Relaxed structures from a DFT study of these cases:
- a Si dangling bond (backed by three Si) with added F near the interface of Al2O3 on Si(001)
- a Si dangling bond (backed by three Si) near the interface of Al2O3 on Si(001)

They can include metastable forms and reference structures, such as a clean host or a free molecule. Learned potentials proposed many of the starting structures, and made any amorphous part.

A periodic cell (Al54FH4O93Si104, net moment 1 μB), relaxed in r2SCAN:
256
Lattice="10.8885 0 0 0 10.8885 0 0.0498 0.3116 31.9149" pbc="T T T"
O 1.455 4.253 0.007
O 4.038 7.091 0.077
Si 8.368 2.576 0.537
Si 0.239 5.301 0.512
Si 5.107 5.921 0.518
Si 6.009 10.428 0.48
Si 7.74 8.76 0.624
Si 10.695 0.435 0.67
Si 2.565 3.196 0.672
Si 3.051 8.254 0.69
Si 6.872 1.333 1.826
Si 1.388 6.969 1.787
Si 6.805 6.971 1.824
Si 1.432 1.554 1.932
Si 9.565 4.163 1.857
Si 9.496 9.694 1.871
Si 4.102 4.347 1.964
Si 4.318 9.672 1.982
Si 5.515 2.839 3.121
Si 2.845 0.158 3.202
Si 8.205 5.587 3.152
Si 0.04 8.317 3.165
Si 8.204 0.126 3.336
Si 0.014 2.863 3.303
Si 2.701 5.661 3.294
Si 5.555 8.272 3.361
Si 6.853 4.211 4.531
Si 1.426 9.681 4.539
Si 4.157 1.541 4.553
Si 1.386 4.248 4.632
Si 4.108 6.961 4.645
Si 9.559 6.958 4.551
Si 9.569 1.5 4.651
Si 6.874 9.651 4.704
Si 5.494 5.573 5.939
Si 0.06 0.126 5.955
Si 5.476 0.173 6
Si 2.776 2.873 5.962
Si 8.211 2.89 5.967
Si 0.021 5.614 5.962
Si 2.75 8.324 5.973
Si 8.247 8.284 6.001
Si 1.383 1.504 7.318
F 4.141 1.497 7.303
Si 6.891 1.517 7.341
Si 4.13 4.26 7.312
Si 9.559 4.253 7.329
Si 6.858 6.919 7.323
Si 1.39 6.968 7.329
Si 4.118 9.646 7.336
Si 9.612 9.657 7.329
Si 8.256 0.143 8.691
Si 2.769 0.154 8.699
Si 0.018 2.86 8.688
Si 5.464 2.865 8.682
Si 2.778 5.608 8.682
Si 8.204 5.583 8.722
Si 0.061 8.327 8.721
Si 5.487 8.284 8.69
Si 1.407 4.225 10.019
Si 9.566 6.979 10.042
Si 6.865 9.67 10.027
Si 4.121 1.51 10.068
Si 9.572 1.504 10.096
Si 6.836 4.215 10.056
Si 4.136 6.937 10.077
Si 1.404 9.686 10.085
Si 5.524 0.172 11.387
Si 2.742 2.849 11.411
Si 0.045 5.606 11.372
Si 2.758 8.296 11.432
Si 8.209 8.321 11.442
Si 0.031 0.131 11.487
Si 8.172 2.859 11.451
Si 5.538 5.601 11.454
Si 4.161 4.175 12.708
Si 9.541 4.286 12.712
Si 4.183 9.681 12.684
Si 1.396 1.517 12.818
Si 6.833 1.48 12.847
Si 1.38 6.929 12.783
Si 6.9 6.963 12.854
Si 9.514 9.683 12.857
Si 2.818 5.518 14.029
Si 10.835 2.937 14.079
Si 5.526 8.417 14.123
Si 2.854 10.989 14.076
Si 5.445 2.855 14.187
Si 8.271 5.567 14.239
Si 10.873 8.271 14.176
Si 8.146 0.143 14.299
Si 4.15 6.964 15.274
Si 1.441 4.183 15.377
Si 1.43 9.671 15.374
Si 9.492 1.652 15.54
Si 6.829 4.19 15.545
Si 4.095 1.467 15.575
Si 9.593 6.939 15.691
Si 6.759 9.68 15.734
Si 0.453 0.596 16.434
Si 2.154 2.278 16.593
Si 2.67 8.138 16.631
Si 5.684 5.895 16.664
Si 0.516 5.803 16.77
Si 7.969 8.094 17.046
Si 5.579 0.427 17.12
Si 7.947 2.723 17.066
O 1.57 7.016 17.168
O 6.848 6.897 17.303
O 6.95 1.384 17.53
H 4.895 5.345 17.782
O 3.593 8.724 17.805
H 0.133 0.303 17.859
O 0.425 5.037 18.213
O 2.197 2.354 18.253
O 8.517 8.748 18.41
O 8.285 3.35 18.491
O 5.176 0.374 18.755
Al 1.607 0.852 19.3
Al 1.053 3.629 19.262
O 1.504 10.027 19.282
Al 7.013 0.884 19.432
Al 3.738 8.267 19.465
O 8.775 0.61 19.614
O 2.496 4.672 19.602
O 5.44 7.623 19.595
O 0.333 2.052 19.683
O 5.415 4.704 19.832
Al 1.162 6.051 19.764
O 7.923 5.617 19.869
Al 8.645 9.634 19.947
Al 6.26 6.16 20.038
O 2.252 7.475 20.006
O 10.694 7.212 20.1
Al 7.632 3.78 20.164
O 6.577 2.3 20.328
O 6.904 10.158 20.326
Al 4.424 0.201 20.443
Al 0.861 8.785 20.362
O 2.88 1.047 20.53
Al 9.826 1.601 20.638
Al 3.903 4.43 20.582
O 0.266 4.685 20.579
Al 9.129 6.628 20.716
O 4.282 9.392 20.72
O 10.176 9.634 20.808
Al 6.028 8.702 20.989
O 8.088 8.108 21.097
O 9.072 3.133 21.175
O 4.131 3.035 21.635
O 6.106 6.633 21.786
O 5.232 0.729 21.935
O 10.621 0.934 22.047
O 3.411 5.503 22.006
Al 2.798 1.923 22.07
Al 5.849 2.502 22.078
O 6.93 4.062 22.059
O 1.384 9.219 22.116
Al 10.45 4.428 22.159
O 9.09 5.686 22.244
O 1.512 3.135 22.368
Al 10.644 10.038 22.523
Al 4.656 6.47 22.759
O 6.225 9.139 22.752
O 7.371 1.671 22.913
Al 8.213 8.447 22.901
Al 6.675 10.933 22.919
Al 8.328 3.121 22.984
Al 2.178 4.653 22.982
O 0.725 5.613 23.061
Al 7.228 5.577 23.108
O 10.003 8.307 23.183
O 8.362 10.222 23.249
O 2.173 0.911 23.348
O 3.986 7.966 23.27
Al 2.435 8.777 23.416
Al 0.419 1.797 23.534
O 10.071 3.166 23.462
O 5.298 2.73 23.97
O 5.491 5.568 23.987
Al 10.909 6.996 23.957
O 7.659 7.149 23.965
O 10.749 10.831 24.248
O 7.951 4.348 24.316
Al 4.988 9.183 24.284
O 2.999 4.116 24.42
O 5.749 10.831 24.514
O 1.471 7.851 24.579
Al 4.756 4.204 24.712
O 3.218 9.777 24.714
Al 9.134 10.494 24.842
Al 2.164 0.453 25.101
Al 5.085 1.426 25.099
O 1.045 2.059 25.313
O 10.249 6.164 25.361
Al 8.872 5.064 25.599
O 5.711 8.287 25.648
O 3.458 1.585 25.717
Al 7.401 7.68 25.655
O 8.549 9.056 25.698
Al 2.314 3.175 25.863
O 8.566 0.624 26.185
Al 2 8.438 26.209
O 7.717 6.095 26.447
O 1.442 10.221 26.432
O 4.486 4.346 26.487
O 1.848 4.931 26.519
O 5.885 2.03 26.566
O 9.877 4.225 26.812
O 3.47 7.439 26.761
Al 0.284 5.744 26.915
Al 3.38 5.705 27.066
Al 7.362 1.38 27.179
O 0.8 7.521 27.184
Al 5.182 8.11 27.417
Al 8.229 9.755 27.367
O 2.723 2.909 27.746
Al 4.722 2.867 27.677
O 7.256 8.288 27.678
Al 0.41 10.863 27.739
Al 9.679 2.981 27.996
O 9.939 9.723 27.955
O 7.967 2.655 28.178
Al 7.616 6.588 28.173
O 7.052 10.891 28.208
O 10.616 1.518 28.334
O 5.655 6.546 28.263
O 4.68 9.432 28.367
O 9.441 6.881 28.521
Al 10.643 8.132 28.485
O 0.526 5.225 28.679
O 4.426 1.356 28.765
Al 2.698 1.542 28.947
O 5.599 3.779 28.95
Al 1.908 4.194 28.919
O 3.314 5.285 28.85
O 1.8 10.937 28.922
Al 5.452 10.757 29.112
O 7.962 5.225 29.294
Al 5.002 5.402 29.415
Al 7.279 3.64 29.529
Al 9.815 5.408 29.615
O 9.914 3.517 29.682
O 1.643 2.68 29.907
O 0.57 8.577 29.885
Al 10.843 2.068 30.183
Al 1.407 9.94 30.368
O 5.71 10.922 30.826
O 0.393 0.419 31.021
O 5.539 5.548 31.027
O 7.534 3.154 31.144
O 10.294 6.025 31.157
H 8.209 8.695 31.153
H 3.44 2.894 31.508
O 2.644 9.622 31.476
O 9.784 1.979 31.866

A periodic cell (Al54FH4O93Si104, net moment 1 μB), relaxed in r2SCAN:
256
Lattice="10.8885 0 0 0 10.8885 0 0.0498 0.3116 31.9149" pbc="T T T"
O 1.449 4.243 0.013
O 4.037 7.084 0.085
Si 8.364 2.571 0.536
Si 0.235 5.295 0.513
Si 5.106 5.912 0.52
Si 6.002 10.422 0.481
Si 7.734 8.753 0.623
Si 10.695 0.43 0.669
Si 2.558 3.184 0.677
Si 3.049 8.252 0.689
Si 6.859 1.33 1.823
Si 1.383 6.968 1.78
Si 6.803 6.963 1.825
Si 1.426 1.547 1.943
Si 9.56 4.159 1.857
Si 9.497 9.685 1.86
Si 4.1 4.333 1.963
Si 4.311 9.668 1.987
Si 5.503 2.825 3.136
Si 2.841 0.152 3.216
Si 8.2 5.579 3.154
Si 0.036 8.31 3.163
Si 8.207 0.126 3.317
Si 0.004 2.859 3.306
Si 2.701 5.661 3.278
Si 5.548 8.261 3.36
Si 6.846 4.204 4.533
Si 1.417 9.672 4.543
Si 4.148 1.53 4.584
Si 1.379 4.261 4.614
Si 4.104 6.945 4.644
Si 9.556 6.95 4.55
Si 9.552 1.497 4.651
Si 6.895 9.636 4.681
Si 0.036 0.115 5.946
Si 5.483 5.554 5.946
Si 5.495 0.122 5.976
Si 2.736 2.881 5.951
Si 8.19 2.878 5.975
Si 0.015 5.609 5.963
Si 2.741 8.303 5.966
Si 8.246 8.274 6.003
Si 1.328 1.515 7.304
Si 6.852 1.509 7.345
Si 4.122 4.229 7.318
Si 9.547 4.25 7.327
Si 6.854 6.908 7.321
Si 1.383 6.962 7.335
Si 4.13 9.6 7.321
Si 9.603 9.651 7.335
F 3.986 1.373 7.439
Si 2.866 0.253 8.6
Si 8.24 0.142 8.69
Si 5.479 2.884 8.725
Si 10.886 2.866 8.695
Si 2.775 5.595 8.682
Si 8.219 5.598 8.721
Si 5.492 8.267 8.696
Si 0.083 8.351 8.729
Si 1.402 4.222 10.022
Si 9.582 6.996 10.04
Si 1.463 9.746 10.028
Si 6.862 9.666 10.031
Si 4.137 1.526 10.117
Si 9.564 1.499 10.097
Si 6.859 4.236 10.063
Si 4.13 6.932 10.078
Si 5.535 0.169 11.406
Si 2.736 2.86 11.429
Si 0.048 5.613 11.372
Si 2.752 8.316 11.41
Si 8.215 8.325 11.443
Si 0.049 0.126 11.465
Si 8.176 2.86 11.457
Si 5.538 5.605 11.458
Si 4.164 4.183 12.717
Si 9.546 4.291 12.713
Si 4.181 9.677 12.685
Si 1.391 1.516 12.819
Si 1.387 6.942 12.773
Si 9.527 9.691 12.848
Si 6.841 1.483 12.857
Si 6.904 6.967 12.855
Si 2.821 5.532 14.029
Si 10.837 2.941 14.082
Si 5.529 8.419 14.125
Si 2.855 10.991 14.075
Si 5.448 2.858 14.192
Si 8.274 5.57 14.24
Si 10.878 8.275 14.171
Si 8.16 0.146 14.299
Si 4.154 6.97 15.279
Si 1.447 4.189 15.374
Si 1.432 9.674 15.373
Si 9.497 1.657 15.544
Si 6.831 4.194 15.549
Si 4.098 1.467 15.575
Si 9.599 6.942 15.687
Si 6.767 9.684 15.731
Si 0.46 0.601 16.434
Si 2.159 2.282 16.591
Si 2.672 8.143 16.634
Si 5.689 5.901 16.667
Si 0.52 5.805 16.77
Si 7.976 8.098 17.044
Si 5.584 0.428 17.119
Si 7.95 2.725 17.068
O 1.573 7.019 17.17
O 6.855 6.902 17.302
O 6.954 1.385 17.53
H 4.902 5.36 17.792
O 3.594 8.731 17.808
H 0.144 0.31 17.86
O 0.429 5.038 18.212
O 2.199 2.357 18.252
O 8.523 8.751 18.409
O 8.287 3.35 18.493
O 5.181 0.373 18.754
Al 1.609 0.852 19.297
Al 1.058 3.629 19.26
O 1.505 10.027 19.283
Al 7.016 0.883 19.431
Al 3.74 8.267 19.465
O 8.778 0.61 19.613
O 2.5 4.672 19.601
O 5.442 7.622 19.594
O 0.336 2.053 19.683
O 5.422 4.699 19.834
Al 1.165 6.051 19.763
O 7.925 5.617 19.869
Al 8.648 9.634 19.947
Al 6.262 6.159 20.035
O 2.255 7.474 20.007
O 10.697 7.211 20.1
Al 7.631 3.78 20.165
O 6.58 2.298 20.329
O 6.907 10.158 20.326
Al 4.427 0.2 20.441
Al 0.863 8.784 20.363
O 2.884 1.046 20.527
Al 9.829 1.602 20.637
Al 3.907 4.428 20.581
O 0.271 4.684 20.578
Al 9.13 6.628 20.715
O 4.286 9.391 20.721
O 10.178 9.633 20.809
Al 6.031 8.7 20.988
O 8.09 8.108 21.096
O 9.074 3.133 21.175
O 4.133 3.034 21.634
O 6.107 6.633 21.784
O 5.234 0.728 21.935
O 10.622 0.933 22.047
O 3.413 5.501 22.005
Al 2.8 1.92 22.068
Al 5.851 2.5 22.078
O 6.932 4.061 22.06
O 1.386 9.218 22.116
Al 10.45 4.428 22.157
O 9.092 5.686 22.243
O 1.515 3.132 22.368
Al 10.646 10.037 22.523
Al 4.658 6.469 22.757
O 6.227 9.138 22.752
O 7.373 1.67 22.914
Al 8.215 8.446 22.9
Al 6.677 10.931 22.919
Al 8.331 3.12 22.984
Al 2.18 4.651 22.98
O 0.727 5.611 23.061
Al 7.23 5.576 23.107
O 10.005 8.306 23.183
O 8.365 10.221 23.249
O 2.175 0.909 23.346
O 3.988 7.964 23.27
Al 2.437 8.775 23.415
Al 0.421 1.798 23.532
O 10.073 3.167 23.462
O 5.3 2.73 23.97
O 5.494 5.568 23.986
Al 10.911 6.995 23.955
O 7.662 7.148 23.964
O 10.752 10.829 24.248
O 7.954 4.347 24.316
Al 4.99 9.181 24.283
O 3.001 4.117 24.42
O 5.751 10.829 24.513
O 1.473 7.848 24.579
Al 4.758 4.204 24.711
O 3.219 9.775 24.714
Al 9.137 10.492 24.842
Al 2.164 0.451 25.099
Al 5.086 1.424 25.097
O 1.046 2.058 25.311
O 10.252 6.162 25.36
Al 8.874 5.063 25.599
O 5.713 8.285 25.648
O 3.459 1.582 25.714
Al 7.403 7.679 25.654
O 8.552 9.054 25.699
Al 2.317 3.172 25.861
O 8.567 0.622 26.185
Al 2.002 8.437 26.208
O 7.719 6.094 26.447
O 1.443 10.219 26.431
O 4.489 4.345 26.485
O 1.85 4.927 26.523
O 5.886 2.027 26.565
O 9.878 4.224 26.812
O 3.472 7.438 26.759
Al 0.286 5.744 26.915
Al 3.384 5.703 27.064
Al 7.363 1.377 27.178
O 0.802 7.52 27.185
Al 5.184 8.108 27.416
Al 8.23 9.753 27.367
O 2.727 2.906 27.742
Al 4.724 2.865 27.675
O 7.256 8.287 27.678
Al 0.412 10.861 27.737
Al 9.68 2.978 27.995
O 9.941 9.721 27.955
O 7.968 2.654 28.176
Al 7.617 6.587 28.173
O 7.054 10.889 28.209
O 10.616 1.516 28.334
O 5.657 6.544 28.262
O 4.681 9.431 28.365
O 9.442 6.881 28.522
Al 10.644 8.13 28.486
O 0.525 5.224 28.679
O 4.428 1.354 28.765
O 3.315 5.283 28.848
Al 2.7 1.541 28.946
O 5.6 3.778 28.948
Al 1.909 4.194 28.909
O 1.802 10.937 28.921
Al 5.452 10.754 29.112
O 7.962 5.223 29.293
Al 5.003 5.4 29.413
Al 7.28 3.638 29.526
Al 9.816 5.406 29.614
O 9.914 3.515 29.681
O 1.644 2.681 29.901
O 0.57 8.577 29.887
Al 10.846 2.067 30.181
Al 1.411 9.939 30.367
O 5.704 10.913 30.827
O 0.4 0.422 31.02
O 5.537 5.545 31.026
O 7.533 3.149 31.142
O 10.292 6.021 31.158
H 8.197 8.688 31.15
H 3.428 2.874 31.513
O 2.651 9.619 31.471
O 9.782 1.973 31.867

A periodic cell (Al54FH4O93Si104, net moment 1 μB), relaxed in r2SCAN:
256
Lattice="10.8885 0 0 0 10.8885 0 0.0498 0.3116 31.9149" pbc="T T T"
O 4.056 7.13 0.086
Si 8.385 2.579 0.533
Si 0.243 5.305 0.509
Si 5.108 5.942 0.515
Si 6.007 10.419 0.478
Si 7.747 8.766 0.623
Si 10.716 0.446 0.682
Si 2.559 3.199 0.673
Si 3.058 8.277 0.715
Si 6.881 1.33 1.798
Si 1.394 6.969 1.799
Si 6.819 6.975 1.819
Si 9.569 4.175 1.854
Si 4.1 4.361 1.942
Si 9.496 9.705 1.879
Si 1.46 1.547 1.957
Si 4.31 9.71 2.009
Si 5.532 2.852 3.048
Si 8.223 5.607 3.15
Si 0.053 8.333 3.173
Si 8.193 0.135 3.345
Si 2.91 0.235 3.295
Si 10.889 2.85 3.294
Si 2.707 5.654 3.309
Si 5.541 8.262 3.347
Si 6.864 4.226 4.495
Si 9.573 6.97 4.546
Si 1.446 9.706 4.525
Si 1.345 4.253 4.626
Si 9.568 1.499 4.668
Si 4.274 1.655 4.701
Si 4.105 6.967 4.662
Si 6.889 9.603 4.694
F 5.348 2.731 5.762
Si 5.484 5.565 5.942
Si 0.062 0.111 5.957
Si 5.495 0.065 6.005
Si 2.676 2.883 5.982
Si 8.193 2.883 5.971
Si 10.894 5.619 5.976
Si 2.732 8.335 5.974
Si 8.254 8.267 6.018
Si 1.37 1.49 7.34
Si 6.856 1.479 7.35
Si 4.092 4.234 7.321
Si 9.553 4.233 7.331
Si 6.835 6.917 7.327
Si 1.392 6.962 7.336
Si 9.604 9.661 7.34
Si 4.103 9.643 7.355
Si 2.748 0.138 8.71
Si 8.243 0.138 8.711
Si 0.013 2.856 8.711
Si 5.466 2.874 8.694
Si 2.77 5.601 8.703
Si 8.193 5.575 8.717
Si 0.051 8.318 8.716
Si 5.479 8.286 8.712
Si 4.118 1.506 10.036
Si 1.394 4.229 10.035
Si 9.557 6.969 10.047
Si 6.867 9.656 10.043
Si 9.566 1.495 10.108
Si 6.834 4.209 10.068
Si 4.128 6.932 10.09
Si 1.393 9.67 10.094
Si 5.515 0.167 11.374
Si 2.737 2.84 11.397
Si 0.031 5.603 11.384
Si 2.757 8.293 11.443
Si 0.028 0.13 11.494
Si 8.165 2.847 11.46
Si 5.527 5.593 11.461
Si 8.205 8.307 11.453
Si 4.154 4.16 12.707
Si 9.529 4.281 12.721
Si 4.179 9.683 12.688
Si 1.401 1.511 12.82
Si 6.819 1.472 12.848
Si 1.37 6.925 12.789
Si 6.897 6.95 12.864
Si 9.513 9.672 12.861
Si 2.811 5.509 14.025
Si 10.833 2.931 14.076
Si 5.523 8.413 14.121
Si 2.85 10.984 14.083
Si 5.438 2.848 14.191
Si 10.868 8.265 14.185
Si 8.264 5.558 14.251
Si 8.14 11.024 14.295
Si 4.143 6.961 15.268
Si 1.435 4.178 15.379
Si 1.425 9.667 15.38
Si 9.487 1.647 15.536
Si 4.091 1.46 15.581
Si 6.817 4.183 15.553
Si 9.588 6.931 15.699
Si 6.758 9.673 15.735
Si 0.447 0.592 16.439
Si 2.15 2.272 16.594
Si 2.666 8.132 16.631
Si 5.672 5.893 16.665
Si 0.512 5.796 16.774
Si 5.58 0.421 17.123
Si 7.945 2.718 17.066
Si 7.963 8.086 17.051
O 1.568 7.009 17.17
O 6.84 6.89 17.304
O 6.954 1.375 17.53
H 4.872 5.352 17.781
O 3.597 8.715 17.801
H 0.127 0.3 17.863
O 0.427 5.029 18.216
O 2.2 2.349 18.254
O 8.514 8.743 18.412
O 8.285 3.347 18.489
O 5.178 0.368 18.756
Al 1.612 0.849 19.304
Al 1.06 3.625 19.266
O 1.511 10.024 19.28
Al 7.017 0.879 19.435
Al 3.744 8.264 19.463
O 8.779 0.607 19.614
O 2.504 4.669 19.599
O 5.446 7.622 19.592
O 0.337 2.049 19.684
O 5.427 4.7 19.831
Al 1.17 6.048 19.765
O 7.93 5.616 19.868
Al 8.649 9.63 19.949
Al 6.267 6.16 20.035
O 2.259 7.471 20.006
O 10.701 7.208 20.099
Al 7.633 3.779 20.164
O 6.581 2.296 20.328
O 6.908 10.154 20.327
Al 0.868 8.782 20.362
Al 4.428 11.085 20.446
O 2.885 1.044 20.532
Al 9.83 1.599 20.639
Al 3.912 4.427 20.58
O 0.277 4.682 20.582
Al 9.135 6.627 20.717
O 4.286 9.387 20.721
O 10.182 9.632 20.806
Al 6.032 8.696 20.992
O 8.095 8.106 21.099
O 9.075 3.131 21.173
O 4.138 3.034 21.633
O 6.109 6.636 21.782
O 5.237 0.727 21.937
O 10.627 0.932 22.046
O 3.417 5.501 22.002
Al 2.807 1.92 22.072
Al 5.854 2.499 22.079
O 6.935 4.061 22.059
O 1.391 9.218 22.115
Al 10.456 4.429 22.161
O 9.096 5.684 22.243
O 1.521 3.131 22.369
Al 10.65 10.036 22.522
Al 4.661 6.47 22.758
O 6.231 9.138 22.753
O 7.378 1.669 22.912
Al 8.22 8.446 22.902
Al 6.681 10.931 22.922
Al 8.334 3.119 22.983
Al 2.186 4.651 22.98
O 0.733 5.611 23.062
Al 7.234 5.575 23.11
O 10.01 8.305 23.181
O 8.37 10.221 23.249
O 2.181 0.907 23.348
O 3.992 7.965 23.27
Al 2.441 8.778 23.415
Al 0.427 1.796 23.533
O 10.078 3.164 23.46
O 5.305 2.728 23.97
O 5.498 5.566 23.984
Al 10.917 6.996 23.957
O 7.666 7.147 23.964
O 10.757 10.829 24.247
O 7.959 4.346 24.316
Al 4.994 9.182 24.285
O 3.008 4.115 24.418
O 5.756 10.83 24.515
O 1.477 7.852 24.579
Al 4.764 4.203 24.712
O 3.224 9.775 24.716
Al 9.142 10.495 24.843
Al 2.17 0.453 25.103
Al 5.092 1.425 25.101
O 1.052 2.06 25.311
O 10.256 6.163 25.36
Al 8.879 5.062 25.6
O 5.719 8.284 25.646
O 3.465 1.585 25.717
Al 7.409 7.68 25.656
O 8.557 9.056 25.697
Al 2.321 3.176 25.864
O 8.572 0.625 26.183
Al 2.008 8.44 26.208
O 7.724 6.094 26.446
O 1.45 10.223 26.435
O 4.493 4.346 26.486
O 1.855 4.932 26.514
O 5.892 2.031 26.566
O 9.886 4.224 26.812
O 3.477 7.438 26.758
Al 0.292 5.745 26.915
Al 3.386 5.704 27.064
Al 7.37 1.38 27.18
O 0.808 7.522 27.182
Al 5.188 8.108 27.413
Al 8.236 9.755 27.367
O 2.729 2.911 27.746
Al 4.729 2.868 27.678
O 7.264 8.288 27.675
Al 0.419 10.862 27.745
Al 9.689 2.98 27.997
O 9.946 9.723 27.955
O 7.976 2.657 28.177
Al 7.623 6.588 28.172
O 7.06 10.891 28.208
O 10.624 1.518 28.338
O 5.663 6.546 28.258
O 4.685 9.434 28.358
O 9.45 6.882 28.517
Al 10.651 8.132 28.484
O 0.535 5.228 28.679
O 4.434 1.357 28.764
O 3.321 5.286 28.848
Al 2.705 1.543 28.949
Al 1.916 4.196 28.925
O 1.809 10.938 28.928
O 5.606 3.782 28.951
Al 5.456 10.755 29.11
O 7.969 5.227 29.293
Al 5.008 5.406 29.412
Al 7.288 3.642 29.527
Al 9.824 5.41 29.615
O 9.925 3.521 29.68
O 1.653 2.681 29.91
O 0.582 8.579 29.881
Al 10.853 2.071 30.189
Al 1.413 9.943 30.376
O 5.702 10.909 30.825
O 0.4 0.421 31.029
O 5.538 5.569 31.023
O 7.55 3.155 31.14
O 10.298 6.035 31.156
H 8.226 8.698 31.156
H 3.438 2.889 31.516
O 2.637 9.635 31.498
O 9.813 1.996 31.87
O 1.499 4.563 31.911
